Relaxed surfaces of SiTeCa2Li2 (Pmc21)

Miller indices refer to the conventional cell with roughly a = 4.6 Å, b = 8.2 Å, c = 7.5 Å. A slab's termination, or an adsorbate's site, needn't be the most stable one. Unless it was free, the lattice is the bulk crystal's, which may come from another functional.

A (010) slab (8 Ca, 8 Li, 4 Si and 4 Te atoms), relaxed in r2SCAN:
24
Lattice="4.521 0 0 0 7.5113 0 0 0 30.4627" pbc="T T F"
Ca 0 7.416 7.82
Te 2.26 1.958 8.092
Li 2.26 4.785 8.701
Li 0 2.843 9.545
Si 0 5.481 9.933
Ca 2.26 0.059 10.715
Ca 2.26 3.732 11.548
Si 0 1.745 12.359
Li 0 6.545 12.457
Li 2.26 1.209 13.58
Te 2.26 5.746 14.035
Ca 0 3.548 14.74
Ca 0 7.304 15.723
Te 2.26 1.991 16.428
Li 2.26 4.965 16.883
Li 0 2.79 18.005
Si 0 5.501 18.104
Ca 2.26 7.488 18.915
Ca 2.26 3.814 19.748
Si 0 1.725 20.529
Li 0 6.598 20.918
Li 2.26 1.029 21.762
Te 2.26 5.713 22.37
Ca 0 3.66 22.642

A (021) slab (12 Ca, 12 Li, 6 Si and 6 Te atoms), relaxed in r2SCAN with the first 12 atoms held:
36
Lattice="4.521 0 0 0 17.1132 0 0 0 25.2907" pbc="T T F"
Li 0 3.036 11.108
Li 2.26 5.539 11.174
Ca 0 8.152 11.258
Li 0 15.603 11.599
Ca 0 11.904 12.222
Si 0 5.415 12.471
Te 2.26 14.174 12.643
Si 0 0.923 12.862
Te 2.26 9.734 12.939
Ca 2.26 3.118 13.108
Li 2.26 17.013 13.668
Ca 2.26 6.81 14.183
Li 0 13.303 7.541
Li 2.26 15.895 7.582
Ca 0 1.297 7.677
Li 0 9.374 8.091
Si 0 15.765 8.807
Te 2.26 7.55 8.88
Te 2.26 3.12 9.041
Ca 0 5.386 9.097
Si 0 11.528 9.399
Ca 2.26 13.514 9.615
Li 2.26 10.39 9.758
Ca 2.26 0.216 10.629
Li 0 9.65 14.704
Li 2.26 11.987 14.699
Ca 0 14.857 14.869
Li 0 5.004 15.488
Ca 0 1.432 15.872
Si 0 12.034 16.083
Te 2.26 3.606 16.207
Si 0 7.556 16.269
Te 2.26 16.317 16.537
Ca 2.26 9.531 16.819
Li 2.26 6.259 17.274
Ca 2.26 13.311 17.439

A (011) slab (8 Ca, 8 Li, 4 Si and 4 Te atoms), relaxed in r2SCAN with the first 10 atoms held:
24
Lattice="4.521 0 0 0 11.1177 0 0 0 25.6146" pbc="T T F"
Te 2.26 3.488 11.41
Ca 0 5.773 11.434
Ca 2.26 0.318 11.641
Li 0 9.474 12.042
Te 2.26 7.785 12.567
Li 0 2.818 13.048
Li 2.26 5.164 13.92
Si 0 0.251 14.024
Li 2.26 10.139 14.455
Ca 0 7.609 14.845
Li 0 8.614 7.489
Li 2.26 5.693 7.606
Li 2.26 0.031 8.4
Si 0 6.2 8.578
Ca 0 2.993 9.171
Ca 2.26 8.177 9.489
Si 0 10.668 9.453
Ca 2.26 2.133 14.871
Si 0 4.643 15.089
Te 2.26 8.457 16.932
Li 0 2.864 16.981
Ca 2.26 5.21 16.96
Ca 0 10.767 17.026
Te 2.26 1.884 18.003

A (001) slab (8 Ca, 8 Li, 4 Si and 4 Te atoms), relaxed in r2SCAN with the first 10 atoms held:
24
Lattice="4.521 0 0 0 8.1966 0 0 0 29.8192" pbc="T T F"
Li 2.26 5.752 12.464
Si 0 6.949 12.977
Te 2.26 2.905 13.237
Li 0 1.305 13.991
Ca 0 4.574 14.798
Ca 2.26 7.784 15.021
Li 2.26 2.445 16.22
Si 0 1.247 16.733
Te 2.26 5.291 16.992
Li 0 6.892 17.747
Ca 2.26 7.99 7.907
Li 2.26 2.676 8.699
Si 0 1.162 9.217
Te 2.26 5.342 9.452
Li 0 6.814 10.241
Ca 0 3.685 10.937
Ca 2.26 0.372 11.348
Ca 0 3.668 18.628
Ca 2.26 0.418 18.832
Li 2.26 5.77 19.991
Si 0 6.855 20.259
Te 2.26 2.897 21.082
Li 0 0.874 21.474
Ca 0 4.876 22.166
